Relaxed structures from a DFT study of the reaction N-H* + Si(nPr)Cl3 → N-Si(nPr)Cl2* + HCl (first ligand exchange) on β-Si3N4(0001) with 6.0 NH2 and 6.0 NH per nm²

They can include metastable forms and reference structures, such as a clean host or a free molecule. Learned potentials proposed many of the starting structures, and made any amorphous part.

A slab (C3Cl2H51N69Si46), relaxed in r2SCAN+rVV10 with the first 60 atoms held:
171
Lattice="13.1581 0 0 -6.5791 11.3953 0 0 0 27.5" pbc="T T F"
H 10.907 0.976 6
H 6.859 1.361 6
H 1.971 1.461 6
H 4.328 4.775 6
H 0.28 5.159 6
H 8.55 5.26 6
H -2.251 8.573 6
H 6.859 8.958 6
H 1.971 9.058 6
H 4.546 1.866 6.36
H -0.657 2.727 6.36
H 9.269 3.005 6.359
H -2.033 5.664 6.36
H 5.922 6.525 6.36
H 2.689 6.803 6.359
H 4.546 9.463 6.36
H -0.657 10.323 6.36
H -3.89 10.602 6.359
N 8.772 0 7.197
Si 10.487 0.212 7.197
Si 7.731 1.379 7.197
Si 1.52 2.207 7.197
N -0.203 2.392 7.197
N 4.609 2.426 7.197
N 8.752 2.779 7.197
N 2.193 3.798 7.197
Si 3.908 4.011 7.197
Si 1.152 5.177 7.197
Si 8.099 6.006 7.197
N -1.97 6.225 7.197
N 6.376 6.191 7.197
N 2.173 6.577 7.197
N -4.386 7.597 7.197
Si -2.672 7.809 7.197
Si 7.731 8.975 7.197
Si 1.52 9.804 7.197
N -0.203 9.989 7.197
N 4.609 10.023 7.197
N -4.406 10.375 7.197
N 4.386 0 8.649
N 10.985 1.02 8.649
N 1.97 1.372 8.649
N 6.783 1.406 8.649
Si 5.059 1.591 8.649
Si -1.152 2.42 8.649
Si 9.251 3.586 8.649
N -2.193 3.799 8.649
N 4.406 4.818 8.649
N 0.203 5.205 8.649
N 8.549 5.171 8.649
Si -1.52 5.389 8.649
Si 5.427 6.218 8.649
Si 2.672 7.384 8.649
N 4.386 7.597 8.649
N -2.173 8.617 8.649
N 1.97 8.969 8.649
N 6.782 9.003 8.649
Si 5.059 9.188 8.649
Si -1.152 10.017 8.649
Si -3.908 11.183 8.649
Si 10.491 0.2 10.102
Si 7.738 1.39 10.103
Si 1.505 2.208 10.102
N -0.219 2.391 10.094
N 4.619 2.414 10.094
N 8.761 2.791 10.093
N 2.193 3.799 10.131
Si 3.914 3.998 10.101
Si 1.159 5.189 10.1
Si 8.087 6.007 10.102
N -1.962 6.212 10.094
N 6.361 6.191 10.094
N 2.182 6.591 10.095
N -4.385 7.597 10.131
Si -2.664 7.798 10.103
Si 7.738 8.987 10.102
Si 1.504 9.802 10.105
N -0.22 9.987 10.095
N 4.615 10.009 10.096
N -4.399 10.389 10.094
N 2.192 11.391 10.136
N 4.384 0.002 11.643
N 10.985 1.003 11.555
N 1.953 1.376 11.554
N 6.797 1.42 11.556
Si 5.079 1.585 11.554
Si -1.165 2.407 11.554
Si 9.246 3.6 11.555
N -2.193 3.798 11.645
N 4.41 4.804 11.555
N 0.215 5.225 11.553
N 8.531 5.174 11.555
Si -1.507 5.386 11.555
Si 5.42 6.207 11.555
Si 2.672 7.399 11.553
N -2.166 8.599 11.559
N 1.942 8.968 11.57
N 6.796 9.016 11.557
Si 5.077 9.188 11.558
Si -1.167 10.008 11.556
Si -3.913 11.199 11.555
N 4.388 7.599 11.653
N -0.153 2.423 12.929
N 4.563 2.45 12.934
N 8.755 2.724 12.934
N -2.022 6.249 12.937
N 6.422 6.218 12.939
N 2.197 6.505 12.944
N -0.165 10.037 12.938
N 4.56 10.061 12.936
N -4.405 10.324 12.937
Si 10.474 0.24 13.028
Si 7.717 1.371 13.029
Si 1.538 2.204 13.019
Si 3.901 4.018 13.014
Si 1.142 5.146 13.012
Si 8.118 6.006 13.019
Si -2.68 7.826 13.025
Si 7.726 8.961 13.021
Si 1.523 9.823 13.025
N 8.768 0.001 13.205
N 2.197 3.794 13.181
N -4.386 7.597 13.182
H 4.163 1.817 13.625
H 9.509 2.678 13.62
H -0.497 3.093 13.617
H -2.453 5.616 13.611
H 3.001 6.365 13.563
H 6.088 6.904 13.615
H -3.652 10.284 13.623
H -0.511 10.712 13.62
H 4.253 9.432 13.671
H 1.858 7.871 14.136
N 10.911 1.17 14.411
N 6.713 1.317 14.42
N 2.096 1.377 14.429
N 4.333 4.931 14.422
N 0.128 5.078 14.403
N 8.679 5.174 14.424
N -2.239 8.724 14.43
N 1.949 8.864 14.41
N 6.727 8.885 14.427
H 11.894 1.367 14.537
H 5.314 5.143 14.545
H -0.567 5.802 14.512
H 1.782 0.428 14.569
H 6.06 2.068 14.581
H 8.375 4.221 14.563
H -1.266 8.95 14.578
H 6.088 9.643 14.616
H 10.498 0.835 15.271
H 7.144 0.988 15.272
H 2.034 1.915 15.282
H 3.926 4.577 15.277
H 0.597 4.871 15.273
H 8.625 5.709 15.28
H -2.687 8.434 15.287
H 7.202 8.598 15.271
Si 2.159 9.053 16.063
H 2.54 6.695 16.358
H 0.01 6.941 16.394
Cl 4.012 9.866 16.548
Cl 0.802 10.393 16.881
C 2.03 7.443 16.98
C 0.608 6.98 17.31
H 1.101 4.862 17.4
H 2.618 7.525 17.9
C 0.595 5.623 18.002
H 0.127 7.721 17.952
H -0.421 5.275 18.194
H 1.121 5.672 18.958

A slab (C3Cl2H51N69Si46), relaxed in r2SCAN+rVV10 with the first 60 atoms held:
171
Lattice="13.1581 0 0 -6.5791 11.3953 0 0 0 27.5" pbc="T T F"
H 10.907 0.976 6
H 6.859 1.361 6
H 1.971 1.461 6
H 4.328 4.775 6
H 0.28 5.159 6
H 8.55 5.26 6
H -2.251 8.573 6
H 6.859 8.958 6
H 1.971 9.058 6
H 4.546 1.866 6.36
H -0.657 2.727 6.36
H 9.268 3.005 6.359
H -2.033 5.664 6.36
H 5.922 6.525 6.36
H 2.69 6.803 6.359
H 4.546 9.463 6.36
H -0.657 10.323 6.36
H -3.89 10.602 6.359
N 8.772 0 7.197
Si 10.487 0.212 7.197
Si 7.731 1.378 7.197
Si 1.52 2.207 7.197
N -0.203 2.392 7.197
N 4.609 2.426 7.197
N 8.752 2.779 7.197
N 2.193 3.798 7.197
Si 3.908 4.011 7.197
Si 1.152 5.177 7.197
Si 8.099 6.006 7.197
N -1.97 6.225 7.197
N 6.376 6.19 7.197
N 2.173 6.577 7.197
N -4.386 7.597 7.197
Si -2.672 7.809 7.197
Si 7.731 8.975 7.197
Si 1.52 9.804 7.197
N -0.203 9.989 7.197
N 4.609 10.023 7.197
N -4.406 10.375 7.197
N 4.386 0 8.649
N 10.985 1.02 8.649
N 1.97 1.372 8.649
N 6.782 1.406 8.649
Si 5.059 1.591 8.649
Si -1.152 2.42 8.649
Si 9.251 3.586 8.649
N -2.193 3.798 8.649
N 4.406 4.818 8.649
N 0.203 5.205 8.649
N 8.549 5.171 8.649
Si -1.52 5.39 8.649
Si 5.427 6.218 8.649
Si 2.672 7.384 8.649
N 4.386 7.597 8.649
N -2.173 8.617 8.649
N 1.97 8.969 8.649
N 6.782 9.003 8.649
Si 5.059 9.188 8.649
Si -1.152 10.017 8.649
Si -3.908 11.183 8.649
Si 10.492 0.201 10.104
Si 7.739 1.39 10.102
Si 1.504 2.207 10.103
N -0.22 2.391 10.095
N 4.616 2.413 10.091
N 8.763 2.791 10.093
N 2.192 3.799 10.133
Si 3.914 3.997 10.099
Si 1.158 5.19 10.102
Si 8.087 6.007 10.102
N -1.96 6.212 10.095
N 6.361 6.191 10.093
N 2.182 6.592 10.096
N -4.386 7.598 10.131
Si -2.665 7.798 10.104
Si 7.737 8.987 10.103
Si 1.504 9.802 10.107
N -0.22 9.986 10.095
N 4.615 10.008 10.097
N -4.402 10.39 10.094
N 2.192 11.392 10.137
Si 5.077 1.579 11.547
N 10.986 1 11.56
N 1.948 1.377 11.557
N 6.796 1.423 11.552
Si -1.165 2.406 11.557
Si 9.251 3.602 11.553
N -2.189 3.8 11.646
N 4.413 4.801 11.553
N 0.22 5.23 11.56
N 8.533 5.175 11.554
Si -1.504 5.388 11.558
Si 5.42 6.206 11.553
Si 2.673 7.401 11.553
N -2.167 8.598 11.559
N 1.938 8.967 11.574
N 6.794 9.018 11.559
Si 5.076 9.187 11.56
Si -1.171 10.007 11.553
Si -3.917 11.2 11.555
N -2.2 11.394 11.635
N 4.389 7.598 11.65
N -0.153 2.428 12.934
N 4.548 2.437 12.921
N 8.763 2.722 12.928
N 6.426 6.224 12.933
N -2.017 6.253 12.94
N 2.208 6.508 12.947
N -0.172 10.046 12.936
N 4.549 10.053 12.938
N -4.408 10.325 12.938
Si 10.469 0.236 13.032
Si 7.716 1.376 13.025
Si 1.538 2.208 13.023
Si 3.905 4.008 13.008
Si 1.147 5.153 13.021
Si 8.121 6.008 13.019
Si -2.68 7.827 13.027
Si 7.723 8.962 13.024
Si 1.514 9.823 13.029
N 8.761 0.001 13.21
N 2.199 3.798 13.187
N -4.386 7.598 13.185
H 4.153 1.805 13.615
H 9.512 2.68 13.619
H -0.502 3.092 13.623
H -2.434 5.619 13.622
H 3.018 6.372 13.557
H 6.087 6.902 13.614
H -3.653 10.284 13.622
H -0.52 10.722 13.616
H 4.234 9.424 13.67
H 1.837 7.873 14.157
N 10.915 1.151 14.421
N 2.095 1.38 14.432
N 6.705 1.353 14.408
N 4.384 4.898 14.409
N 0.148 5.103 14.425
N 8.677 5.173 14.424
N -2.246 8.731 14.429
N 1.918 8.867 14.426
N 6.722 8.89 14.431
H 11.897 1.35 14.544
H 6.05 2.108 14.541
H 5.369 5.109 14.492
H 1.781 0.431 14.574
H 8.374 4.22 14.564
H -0.53 5.841 14.553
H -1.279 8.974 14.585
H 6.089 9.655 14.615
H 10.502 0.813 15.28
H 7.123 1.045 15.273
H 2.041 1.919 15.285
H 4.015 4.528 15.274
H 0.632 4.883 15.284
H 8.638 5.706 15.281
H -2.703 8.458 15.287
H 7.204 8.612 15.275
H 2.733 6.2 15.802
Si 1.896 9.1 16.09
Cl 0.401 10.393 16.717
H 0.633 7.171 16.788
Cl 3.663 9.975 16.751
C 2.679 6.459 16.861
H 3.668 6.849 17.119
C 1.628 7.547 17.064
H 1.417 4.781 17.432
H 3.148 4.435 17.526
C 2.392 5.208 17.683
H 1.563 7.832 18.12
H 2.376 5.437 18.751

A slab (C3Cl2H51N69Si46), relaxed in r2SCAN+rVV10 with the first 60 atoms held:
171
Lattice="13.1581 0 0 -6.5791 11.3953 0 0 0 27.5" pbc="T T F"
H 10.907 0.976 6
H 6.859 1.361 6
H 1.971 1.461 6
H 4.328 4.775 6
H 0.28 5.159 6
H 8.55 5.26 6
H -2.251 8.573 6
H 6.859 8.958 6
H 1.971 9.058 6
H 4.546 1.866 6.36
H -0.657 2.727 6.36
H 9.268 3.005 6.359
H -2.033 5.664 6.36
H 5.922 6.525 6.36
H 2.69 6.803 6.359
H 4.546 9.463 6.36
H -0.657 10.323 6.36
H -3.89 10.602 6.359
N 8.772 0 7.197
Si 10.487 0.212 7.197
Si 7.731 1.378 7.197
Si 1.52 2.207 7.197
N -0.203 2.392 7.197
N 4.609 2.426 7.197
N 8.752 2.779 7.197
N 2.193 3.798 7.197
Si 3.908 4.011 7.197
Si 1.152 5.177 7.197
Si 8.099 6.006 7.197
N -1.97 6.225 7.197
N 6.376 6.19 7.197
N 2.173 6.577 7.197
N -4.386 7.597 7.197
Si -2.672 7.809 7.197
Si 7.731 8.975 7.197
Si 1.52 9.804 7.197
N -0.203 9.989 7.197
N 4.609 10.023 7.197
N -4.406 10.375 7.197
N 4.386 0 8.649
N 10.985 1.02 8.649
N 1.97 1.372 8.649
N 6.782 1.406 8.649
Si 5.059 1.591 8.649
Si -1.152 2.42 8.649
Si 9.251 3.586 8.649
N -2.193 3.798 8.649
N 4.406 4.818 8.649
N 0.203 5.205 8.649
N 8.549 5.171 8.649
Si -1.52 5.39 8.649
Si 5.427 6.218 8.649
Si 2.672 7.384 8.649
N 4.386 7.597 8.649
N -2.173 8.617 8.649
N 1.97 8.969 8.649
N 6.782 9.003 8.649
Si 5.059 9.188 8.649
Si -1.152 10.017 8.649
Si -3.908 11.183 8.649
Si 10.492 0.201 10.102
Si 7.738 1.39 10.103
Si 1.505 2.208 10.102
N -0.219 2.394 10.094
N 4.616 2.413 10.094
N 8.762 2.791 10.094
N 2.192 3.8 10.132
Si 3.913 3.997 10.1
Si 1.158 5.19 10.103
Si 8.087 6.006 10.102
N -1.961 6.212 10.095
N 6.361 6.19 10.093
N 2.182 6.592 10.097
N -4.386 7.597 10.129
Si -2.665 7.798 10.102
Si 7.738 8.987 10.101
Si 1.504 9.802 10.108
N -0.22 9.986 10.097
N 4.613 10.009 10.095
N -4.402 10.39 10.094
N 2.192 11.392 10.133
N 10.991 1.003 11.554
N 1.951 1.379 11.556
N 6.795 1.421 11.555
Si 5.076 1.581 11.552
Si -1.164 2.41 11.556
Si 9.247 3.602 11.557
N -2.192 3.801 11.648
N 4.412 4.801 11.553
N 0.219 5.232 11.562
N 8.53 5.174 11.555
Si -1.505 5.39 11.56
Si 5.419 6.206 11.552
Si 2.672 7.4 11.554
N 4.388 7.597 11.649
N -2.172 8.6 11.554
N 1.941 8.968 11.575
N 6.792 9.016 11.554
Si 5.074 9.186 11.554
Si -1.169 10.005 11.556
Si -3.917 11.199 11.556
N -2.198 11.394 11.643
N -0.152 2.433 12.931
N 4.559 2.442 12.932
N 8.752 2.727 12.937
N 6.421 6.221 12.934
N -2.02 6.258 12.938
N -0.169 10.032 12.941
N 4.555 10.053 12.933
N -4.413 10.326 12.939
Si 10.474 0.236 13.023
Si 7.717 1.37 13.026
Si 1.54 2.212 13.021
Si 3.905 4.013 13.01
Si 1.145 5.159 13.025
Si 8.116 6.006 13.02
N 2.207 6.515 12.954
Si -2.69 7.83 13.019
Si 7.719 8.961 13.017
Si 1.52 9.828 13.029
N 8.769 0.005 13.182
N 2.199 3.802 13.185
N 8.764 7.597 13.177
H 4.148 1.81 13.619
H 9.504 2.685 13.625
H -0.499 3.1 13.619
H -2.423 5.625 13.628
H 3.02 6.365 13.559
H 6.082 6.899 13.615
H -3.652 10.27 13.617
H -0.52 10.702 13.625
H 4.213 9.422 13.651
H 1.916 7.904 14.155
N 10.932 1.143 14.41
N 6.722 1.295 14.428
N 2.1 1.385 14.429
N 4.369 4.916 14.411
N 0.143 5.105 14.426
N 8.672 5.178 14.429
N -2.275 8.748 14.416
N 1.977 8.901 14.434
N 6.717 8.895 14.431
H 11.912 1.355 14.526
H 5.357 5.113 14.503
H 1.801 0.431 14.565
H 6.051 2.032 14.584
H 8.364 4.228 14.575
H -0.515 5.86 14.563
H -1.3 8.944 14.587
H 6.107 9.684 14.592
H 10.507 0.834 15.272
H 7.195 1.022 15.278
H 2.044 1.918 15.285
H 3.993 4.545 15.273
H 0.627 4.885 15.285
H 8.634 5.717 15.283
H -2.721 8.438 15.268
H 7.227 8.661 15.272
H 2.532 6.114 15.949
Si 1.916 9.062 16.107
H 4.055 8.024 16.547
Cl 2.347 10.994 16.717
Cl 0.021 8.717 16.9
C 2.638 6.445 16.986
C 3.064 7.916 17.005
H 4.63 5.636 17.262
H 1.652 6.347 17.449
H 3.337 4.498 17.668
C 3.636 5.549 17.707
H 3.154 8.268 18.039
H 3.721 5.828 18.76
